Relaxed surfaces of Mn2Co3Ga (P-3m1)

Miller indices refer to the conventional cell with roughly a = 4.0 Å, c = 9.9 Å. A slab's termination, or an adsorbate's site, needn't be the most stable one. Unless it was free, the lattice is the bulk crystal's, which may come from another functional.

A (10-14) slab (36 Co, 12 Ga and 24 Mn atoms, net moment 58 μB), relaxed in r2SCAN:
72
Lattice="4.0524 0 0 0 17.2026 0 0 0 24.4944" pbc="T T F"
Ga 2.026 2.887 7.13
Ga 2.026 8.62 7.134
Co 0 12.869 7.112
Co 0 15.816 7.112
Mn 2.026 0.096 7.156
Co 0 1.544 7.249
Co 0 4.236 7.229
Mn 2.026 5.636 7.155
Co 0 7.213 7.224
Co 0 9.971 7.177
Mn 2.026 11.379 7.228
Mn 2.026 14.352 7.21
Mn 0 14.317 9.113
Ga 0 0.017 9.199
Co 2.026 1.464 9.229
Ga 0 5.724 9.219
Co 2.026 7.146 9.165
Mn 0 8.627 9.242
Co 2.026 10.016 9.222
Mn 0 11.456 9.167
Co 2.026 12.9 9.172
Co 2.026 15.808 9.192
Mn 0 2.883 9.254
Co 2.026 4.305 9.272
Mn 2.026 0.012 11.249
Co 0 4.314 11.25
Co 0 7.169 11.227
Mn 2.026 8.598 11.227
Co 0 10.039 11.222
Mn 2.026 11.453 11.184
Co 0 12.931 11.214
Ga 2.026 14.344 11.2
Co 0 15.776 11.208
Co 0 1.449 11.272
Ga 2.026 2.881 11.284
Mn 2.026 5.775 11.277
Mn 0 8.583 13.218
Co 2.026 10.044 13.245
Ga 0 11.477 13.211
Co 2.026 12.909 13.223
Mn 0 14.346 13.245
Ga 0 0.014 13.294
Co 2.026 1.427 13.28
Mn 0 2.905 13.31
Co 2.026 4.319 13.272
Mn 0 5.76 13.268
Co 2.026 7.189 13.268
Co 2.026 15.784 13.287
Co 0 10.053 15.223
Mn 2.026 11.475 15.241
Co 0 1.458 15.322
Mn 2.026 2.902 15.327
Co 0 4.342 15.272
Mn 2.026 5.731 15.252
Co 0 7.212 15.33
Ga 2.026 8.634 15.276
Co 0 12.893 15.265
Ga 2.026 14.341 15.295
Co 0 15.752 15.302
Mn 2.026 0.041 15.381
Co 2.026 12.814 17.245
Mn 0 0.006 17.284
Mn 0 2.979 17.266
Co 2.026 4.387 17.318
Co 2.026 7.145 17.271
Mn 0 8.722 17.34
Co 2.026 10.122 17.266
Mn 0 14.262 17.339
Co 2.026 1.489 17.383
Ga 0 5.738 17.36
Ga 0 11.471 17.365
Co 2.026 15.744 17.382

A (11-20) slab (36 Co, 12 Ga and 24 Mn atoms, net moment 58.7 μB), relaxed in r2SCAN:
72
Lattice="7.019 0 0 0 9.943 0 0 0 24.4111" pbc="T T F"
Co 4.68 0.873 7.099
Ga 4.691 3.343 7.112
Mn 0 4.972 7.139
Ga 2.328 6.6 7.112
Co 2.339 9.07 7.099
Mn 0 0 7.162
Mn 2.343 1.64 7.155
Co 7.004 2.529 7.158
Co 2.374 4.142 7.181
Co 4.645 5.801 7.181
Co 0.015 7.414 7.158
Mn 4.676 8.303 7.155
Mn 3.51 0 9.133
Co 3.518 2.508 9.149
Co 3.501 7.435 9.149
Co 1.169 0.835 9.151
Mn 5.833 1.602 9.159
Ga 1.179 3.317 9.183
Co 5.852 4.116 9.172
Mn 3.51 4.972 9.191
Co 1.167 5.827 9.172
Ga 5.84 6.626 9.183
Mn 1.186 8.341 9.159
Co 5.85 9.108 9.151
Mn 0 0 11.19
Co 4.673 0.822 11.192
Mn 2.339 1.618 11.193
Co 7.01 2.502 11.183
Ga 4.669 3.294 11.194
Co 2.336 4.123 11.206
Mn 0 4.972 11.197
Co 4.683 5.82 11.206
Ga 2.35 6.649 11.194
Co 0.009 7.441 11.183
Mn 4.68 8.325 11.193
Co 2.346 9.121 11.192
Mn 3.51 0 13.221
Co 1.163 0.822 13.219
Mn 5.848 1.618 13.218
Co 3.501 2.502 13.228
Ga 1.159 3.294 13.217
Co 5.845 4.123 13.205
Mn 3.51 4.972 13.215
Co 1.174 5.82 13.205
Ga 5.86 6.649 13.217
Co 3.518 7.441 13.228
Mn 1.171 8.325 13.218
Co 5.856 9.121 13.219
Ga 4.688 3.317 15.228
Co 2.342 4.116 15.239
Mn 0 4.972 15.22
Co 4.677 5.827 15.239
Ga 2.331 6.626 15.228
Mn 0 0 15.278
Co 4.678 0.835 15.26
Mn 2.324 1.602 15.252
Co 0.009 2.508 15.262
Co 7.01 7.435 15.262
Mn 4.695 8.341 15.252
Co 2.341 9.108 15.26
Mn 3.51 0 17.249
Co 5.884 4.142 17.23
Co 1.135 5.801 17.23
Co 1.17 0.873 17.313
Mn 5.852 1.64 17.256
Co 3.494 2.529 17.253
Ga 1.182 3.343 17.3
Mn 3.51 4.972 17.272
Ga 5.837 6.6 17.3
Co 3.525 7.414 17.253
Mn 1.167 8.303 17.256
Co 5.849 9.07 17.313

A (0001) slab (24 Co, 8 Ga and 16 Mn atoms, net moment 33.3 μB), relaxed in r2SCAN with the first 26 atoms held:
48
Lattice="4.0524 0 0 0 7.019 0 0 0 34.1661" pbc="T T F"
Co 0 2.34 12.128
Co 2.026 5.849 12.128
Mn 0 0 12.956
Mn 2.026 3.51 12.956
Co 2.026 1.17 13.784
Co 0 4.679 13.784
Mn 0 2.34 14.569
Mn 2.026 5.849 14.569
Co 0 0 15.459
Co 2.026 3.51 15.459
Ga 2.026 1.17 16.257
Ga 0 4.679 16.257
Co 0 2.34 17.083
Co 2.026 5.849 17.083
Mn 0 0 17.928
Mn 2.026 3.51 17.928
Co 2.026 1.17 18.772
Co 0 4.679 18.772
Ga 0 2.34 19.598
Ga 2.026 5.849 19.598
Co 0 0 20.397
Co 2.026 3.51 20.397
Mn 2.026 1.17 21.286
Mn 0 4.679 21.286
Co 0 2.34 22.071
Co 2.026 5.849 22.071
Co 2.026 5.845 7.304
Mn 2.026 3.407 7.937
Mn 0 0.094 7.978
Co 0 4.723 8.776
Co 2.026 1.119 8.916
Ga 0 2.35 9.613
Ga 2.026 5.839 9.727
Co 0 0.024 10.488
Co 2.026 3.49 10.459
Mn 2.026 1.171 11.325
Mn 0 4.679 11.317
Mn 2.026 3.512 22.911
Mn 0 7.016 22.906
Co 2.026 1.165 23.716
Co 0 4.684 23.71
Mn 0 2.345 24.464
Mn 2.026 5.845 24.564
Co 0 0.035 25.45
Co 2.026 3.455 25.486
Ga 0 4.722 26.098
Ga 2.026 1.071 26.19
Co 0 2.349 26.841

A (10-13) slab (30 Co, 10 Ga and 20 Mn atoms, net moment 45.7 μB), relaxed in r2SCAN with the first 22 atoms held:
60
Lattice="4.0524 0 0 2.0262 14.4815 0 0 0 26.1271" pbc="T T F"
Co 2.026 1.983 10.944
Ga 4.052 0.566 11.147
Co 4.052 13.648 11.369
Mn 2.026 12.187 11.526
Co 4.052 10.798 11.758
Mn 2.026 9.378 11.959
Co 4.052 7.959 12.16
Mn 2.026 6.57 12.393
Co 4.052 5.109 12.55
Ga 2.026 3.71 12.772
Co 4.052 2.292 12.975
Mn 2.026 0.862 13.164
Co 2.026 13.913 13.353
Ga 4.052 12.496 13.556
Co 2.026 11.097 13.779
Mn 4.052 9.635 13.935
Co 2.026 8.246 14.168
Mn 4.052 6.827 14.369
Co 2.026 5.408 14.57
Mn 4.052 4.018 14.803
Co 2.026 2.557 14.959
Ga 4.052 1.158 15.182
Mn 4.052 0.197 7.223
Co 4.052 13.045 7.323
Mn 2.026 11.607 7.621
Co 4.052 10.183 7.761
Ga 2.026 8.833 7.917
Co 4.052 7.426 8.189
Mn 2.026 5.819 8.323
Ga 2.026 3.028 8.642
Co 4.052 4.425 8.591
Mn 2.026 0.298 9.077
Co 4.052 1.753 9.052
Co 2.026 13.375 9.331
Mn 4.052 11.935 9.532
Co 2.026 10.507 9.773
Mn 4.052 9.126 9.989
Co 2.026 7.636 10.11
Ga 4.052 6.222 10.356
Co 2.026 4.825 10.589
Mn 4.052 3.409 10.778
Co 4.052 14.213 15.4
Mn 2.026 12.785 15.559
Co 4.052 11.368 15.733
Ga 2.026 9.964 15.967
Co 4.052 8.565 16.209
Mn 2.026 7.081 16.335
Co 4.052 5.707 16.544
Mn 2.026 4.284 16.79
Co 4.052 2.833 17.046
Mn 2.026 1.488 17.189
Co 2.026 14.428 17.337
Co 2.026 11.72 17.745
Ga 4.052 13.077 17.658
Mn 4.052 10.339 17.993
Co 2.026 8.758 18.146
Ga 4.052 7.373 18.416
Co 2.026 6.027 18.557
Mn 4.052 4.618 18.701
Co 2.026 3.234 18.91

A (01-12) slab (24 Co, 8 Ga and 16 Mn atoms, net moment 39.1 μB), relaxed in r2SCAN with the first 24 atoms held:
48
Lattice="4.0524 0 0 0 12.1709 0 0 0 24.3499" pbc="T T F"
Mn 0 0 10.033
Ga 0 4.046 10.04
Mn 2.026 6.085 10.033
Ga 0 8.125 10.025
Mn 2.026 10.178 10.007
Mn 2.026 1.992 10.058
Co 0 2.026 11.466
Co 2.026 4.068 11.456
Co 0 6.07 11.475
Co 2.026 8.125 11.457
Co 0 10.126 11.476
Co 2.026 12.169 11.466
Mn 0 0.032 12.874
Mn 2.026 2.024 12.9
Mn 0 4.016 12.925
Ga 2.026 6.07 12.907
Mn 0 8.109 12.9
Ga 2.026 10.148 12.892
Co 0 2.022 14.333
Co 2.026 4.05 14.333
Co 0 6.092 14.324
Co 2.026 8.094 14.342
Co 0 10.149 14.324
Co 2.026 12.15 14.343
Mn 0 4.089 7.1
Mn 0 8.114 7.119
Mn 2.026 10.15 7.134
Mn 0 0.048 7.169
Ga 2.026 1.984 7.243
Ga 2.026 6.09 7.262
Co 0 10.143 8.542
Co 2.026 0.004 8.577
Co 0 2.078 8.591
Co 2.026 4.031 8.568
Co 0 6.079 8.584
Co 2.026 8.095 8.583
Mn 0 4.079 15.749
Ga 0 0.082 15.771
Mn 2.026 2.032 15.773
Mn 2.026 5.999 15.766
Ga 0 8.145 15.829
Mn 2.026 10.063 15.839
Co 2.026 12.024 17.227
Co 0 2.297 17.295
Co 2.026 3.926 17.277
Co 0 6.086 17.345
Co 2.026 7.914 17.287
Co 0 10.398 17.301

A (11-21) slab (36 Co, 12 Ga and 24 Mn atoms, net moment 58 μB), relaxed in r2SCAN with the first 26 atoms held:
72
Lattice="7.019 0 0 3.5095 10.1474 0 0 0 26.0329" pbc="T T F"
Co 3.51 1.238 10.951
Ga 1.17 2.021 11.111
Co 5.849 2.83 11.276
Mn 3.51 3.658 11.444
Co 8.189 4.485 11.613
Ga 5.849 5.294 11.778
Co 3.51 6.077 11.937
Mn 8.189 6.948 12.115
Co 5.849 7.718 12.272
Mn 3.51 8.529 12.437
Co 8.189 9.341 12.602
Mn 5.849 10.11 12.759
Co 7.019 0.834 12.937
Ga 4.679 1.617 13.096
Co 2.34 2.425 13.261
Mn 7.019 3.253 13.43
Co 4.679 4.081 13.598
Ga 2.34 4.89 13.763
Co 7.019 5.672 13.923
Mn 4.679 6.544 14.1
Co 9.359 7.313 14.257
Mn 7.019 8.124 14.422
Co 4.679 8.936 14.588
Mn 9.359 9.705 14.745
Co 3.51 0.429 14.922
Ga 1.17 1.212 15.082
Ga 1.208 2.789 7.262
Co 6.005 3.7 7.366
Mn 3.515 4.293 7.465
Co 8.171 5.208 7.648
Ga 5.849 6.081 7.766
Co 3.519 6.77 7.977
Mn 8.192 7.699 8.153
Co 5.862 8.49 8.255
Mn 3.523 9.333 8.45
Co 4.689 0.03 8.599
Mn 2.333 0.787 8.796
Co 7.002 1.641 8.954
Ga 4.706 2.446 9.1
Co 2.36 3.21 9.339
Mn 7.025 4.059 9.494
Co 4.671 4.882 9.615
Ga 2.323 5.673 9.804
Co 7.009 6.482 9.952
Mn 4.689 7.362 10.114
Co 9.363 8.118 10.266
Mn 7.022 8.938 10.419
Co 4.679 9.747 10.599
Mn 5.84 0.366 10.762
Co 5.858 2.014 15.245
Mn 3.502 2.84 15.413
Co 8.181 3.681 15.602
Ga 5.84 4.479 15.738
Co 3.496 5.264 15.932
Mn 8.193 6.154 16.103
Co 5.837 6.905 16.245
Mn 3.492 7.731 16.439
Co 8.169 8.555 16.566
Mn 5.82 9.305 16.676
Co 0.041 0.019 16.924
Ga 4.724 0.843 17.085
Co 2.388 1.612 17.271
Mn 7.026 2.418 17.425
Co 4.635 3.288 17.556
Ga 2.312 4.055 17.77
Co 7.012 4.858 17.885
Mn 4.648 5.767 18.065
Co 2.305 6.508 18.272
Mn 6.973 7.377 18.366
Co 4.665 8.264 18.533
Mn 9.268 9.016 18.684
Co 6.761 9.831 18.757
